Relaxed structures: P-3m1 TiSe2(0001) on I4/mcm Co2B(110)

4 cells of TiSe2(0001) on 3 of Co2B(110), with [2-1-10] along [1-10]; the film is strained by +3.6% and −2.0% in the plane and −0.1% along its normal. The learned potential PET-MAD placed the film on the substrate, for up to three pairs of terminations. DFT then relaxed up to 6 Å on each side of the interface, with the rest of the substrate held and the rest of the film rigid, and the same atoms of each slab alone.

The interface (24 B, 48 Co, 16 Se and 8 Ti atoms), relaxed in r2SCAN+rVV10:
96
Lattice="-5.9308 3.6217 0 -0.3521 -7.2435 0 0 0 38.4" pbc="T T F"
Co -0.729 -4.527 7.37
Co -2.588 -0.905 7.37
Co -4.448 2.716 7.37
B -2.765 -4.527 7.936
B -5.73 -2.716 7.936
B -1.659 -2.716 7.936
B -4.624 -0.905 7.936
B -0.553 -0.905 7.936
B -3.518 0.905 7.936
Co -3.694 -2.716 8.503
Co -5.554 0.905 8.503
Co -1.483 0.905 8.503
Co -1.728 -3.917 9.674
Co -5.661 -1.515 9.674
Co -1.589 -1.516 9.674
Co -3.588 -0.295 9.674
Co -3.449 2.106 9.674
Co -5.447 3.326 9.674
Co -3.694 -2.716 10.844
Co -5.554 0.905 10.844
Co -1.483 0.905 10.844
B -2.765 -4.527 11.411
B -5.73 -2.716 11.411
B -1.659 -2.716 11.411
B -4.624 -0.905 11.411
B -0.553 -0.905 11.411
B -3.518 0.905 11.411
Co -0.729 -4.527 11.978
Co -2.588 -0.905 11.978
Co -4.448 2.716 11.978
Co -2.695 -3.326 13.148
Co -4.693 -2.106 13.148
Co -0.622 -2.106 13.148
Co -4.555 0.295 13.148
Co -0.484 0.295 13.148
Co -2.482 1.516 13.148
Co -0.729 -4.527 14.319
Co -2.588 -0.905 14.319
Co -4.448 2.716 14.319
B -2.765 -4.527 14.886
B -5.73 -2.716 14.886
B -1.659 -2.716 14.886
B -4.624 -0.905 14.886
B -0.553 -0.905 14.886
B -3.518 0.905 14.886
Co -5.553 0.907 15.436
Co -3.692 -2.712 15.463
Co -1.485 0.901 15.455
Co -1.728 -3.913 16.616
Co -5.657 -1.514 16.617
Co -1.586 -1.514 16.637
Co -3.588 -0.292 16.637
Co -3.449 2.103 16.622
Co -5.449 3.325 16.621
Co -3.679 -2.69 17.807
Co -5.55 0.91 17.758
Co -1.498 0.883 17.788
B -2.757 -4.529 18.316
B -5.735 -2.714 18.317
B -1.636 -2.72 18.35
B -4.636 -0.886 18.351
B -0.542 -0.912 18.377
B -3.529 0.909 18.38
Co -4.796 -4.525 18.895
Co -0.726 -4.526 18.89
Co -2.587 -0.904 19.139
Co -0.815 -6.909 20.035
Co -2.805 -5.698 20.043
Co -0.614 -2.115 20.047
Co -2.692 -3.329 20.051
Co -4.691 -2.103 20.056
Co -4.565 0.297 20.054
Se -2.598 -0.897 21.831
Se -2.825 -4.529 22.135
Se -5.724 -2.761 22.135
Se -5.505 1.006 22.132
Ti -1.685 -2.704 23.595
Ti -4.617 -0.911 23.595
Ti -1.824 -6.296 23.674
Ti -4.808 -4.519 23.794
Se -0.745 -4.532 25.09
Se -3.695 -2.695 25.125
Se -0.623 -0.942 25.127
Se -3.538 0.838 25.127
Se -2.815 -4.582 28.136
Se -5.78 -2.771 28.136
Se -2.639 -0.96 28.136
Se -5.604 0.851 28.136
Ti -1.718 -2.801 29.646
Ti -4.684 -0.99 29.646
Ti -1.542 0.821 29.646
Ti -4.508 2.631 29.646
Se -0.802 -4.62 31.154
Se -3.767 -2.81 31.154
Se -0.625 -0.999 31.154
Se -3.591 0.812 31.154

The strained slab of P-3m1 TiSe2(0001) alone (16 Se and 8 Ti atoms), relaxed in r2SCAN+rVV10:
24
Lattice="-5.9308 3.6217 0 -0.3521 -7.2435 0 0 0 22.4" pbc="T T F"
Se -2.768 -4.519 6.592
Se -5.732 -2.706 6.592
Se -2.602 -0.888 6.591
Se -5.569 0.923 6.59
Ti -1.645 -2.729 8.105
Ti -4.615 -0.925 8.103
Ti -1.517 0.916 8.105
Ti -4.478 2.727 8.105
Se -0.765 -4.544 9.611
Se -3.732 -2.733 9.612
Se -0.578 -0.931 9.611
Se -3.542 0.881 9.611
Se -2.816 -4.582 12.671
Se -5.781 -2.771 12.671
Se -2.64 -0.96 12.671
Se -5.605 0.851 12.671
Ti -1.72 -2.801 14.181
Ti -4.685 -0.99 14.181
Ti -1.544 0.821 14.181
Ti -4.509 2.631 14.181
Se -0.803 -4.621 15.689
Se -3.768 -2.81 15.689
Se -0.627 -0.999 15.689
Se -3.592 0.812 15.689

The interface (24 B, 48 Co, 16 Se and 8 Ti atoms), relaxed in r2SCAN+rVV10:
96
Lattice="-5.9308 3.6217 0 -0.3521 -7.2435 0 0 0 38.4" pbc="T T F"
Co -1.728 -3.917 7.227
Co -5.661 -1.515 7.227
Co -1.589 -1.516 7.227
Co -3.588 -0.295 7.227
Co -3.449 2.106 7.227
Co -5.447 3.326 7.227
Co -3.694 -2.716 8.398
Co -5.554 0.905 8.398
Co -1.483 0.905 8.398
B -2.765 -4.527 8.964
B -5.73 -2.716 8.964
B -1.659 -2.716 8.964
B -4.624 -0.905 8.964
B -0.553 -0.905 8.964
B -3.518 0.905 8.964
Co -0.729 -4.527 9.531
Co -2.588 -0.905 9.531
Co -4.448 2.716 9.531
Co -2.695 -3.326 10.701
Co -4.693 -2.106 10.701
Co -0.622 -2.106 10.701
Co -4.555 0.295 10.701
Co -0.484 0.295 10.701
Co -2.482 1.516 10.701
Co -0.729 -4.527 11.872
Co -2.588 -0.905 11.872
Co -4.448 2.716 11.872
B -2.765 -4.527 12.439
B -5.73 -2.716 12.439
B -1.659 -2.716 12.439
B -4.624 -0.905 12.439
B -0.553 -0.905 12.439
B -3.518 0.905 12.439
Co -3.694 -2.716 13.005
Co -5.554 0.905 13.005
Co -1.483 0.905 13.005
Co -1.728 -3.917 14.176
Co -5.661 -1.515 14.176
Co -1.589 -1.516 14.176
Co -3.588 -0.295 14.176
Co -3.449 2.106 14.176
Co -5.447 3.326 14.176
Co -1.836 -6.33 15.338
Co -3.695 -2.716 15.346
Co -5.562 0.902 15.337
B -2.758 -4.514 15.917
B -5.714 -2.698 15.92
B -1.667 -2.728 15.919
B -4.633 -0.927 15.919
B -0.56 -0.917 15.902
B -3.513 0.915 15.904
Co -4.8 -4.526 16.487
Co -0.729 -4.527 16.514
Co -2.591 -0.907 16.486
Co -4.569 0.3 17.605
Co -0.496 0.304 17.602
Co -2.692 -3.327 17.675
Co -4.704 -2.101 17.709
Co -0.621 -2.091 17.654
Co -2.497 1.508 17.652
Co -4.783 -4.53 18.818
Co -2.578 -0.92 18.82
Co -0.688 -4.554 18.885
B -5.816 -2.835 19.333
B -4.555 -0.784 19.337
B -0.542 -0.84 19.346
B -3.573 0.859 19.341
B -2.747 -4.533 19.359
B -1.637 -2.724 19.36
Co -3.677 -2.729 19.98
Co -1.564 0.9 19.963
Co -5.58 0.977 19.974
Se -5.513 2.039 22.143
Se -2.75 -3.247 22.182
Se -5.661 -1.482 22.203
Se -2.435 0.362 22.158
Ti -1.764 -5.116 23.717
Ti -4.742 -3.279 23.739
Ti -1.601 -1.491 23.731
Ti -4.584 0.3 23.71
Se -0.678 -3.326 25.203
Se -3.645 -1.532 25.207
Se -0.526 0.286 25.204
Se -3.484 2.097 25.18
Se -2.754 -3.367 28.212
Se -5.72 -1.557 28.212
Se -2.578 0.254 28.212
Se -5.543 2.065 28.212
Ti -1.834 -5.209 29.722
Ti -4.799 -3.398 29.722
Ti -1.658 -1.587 29.722
Ti -4.623 0.224 29.722
Se -0.741 -3.406 31.23
Se -3.706 -1.596 31.23
Se -0.565 0.215 31.23
Se -3.53 2.026 31.23
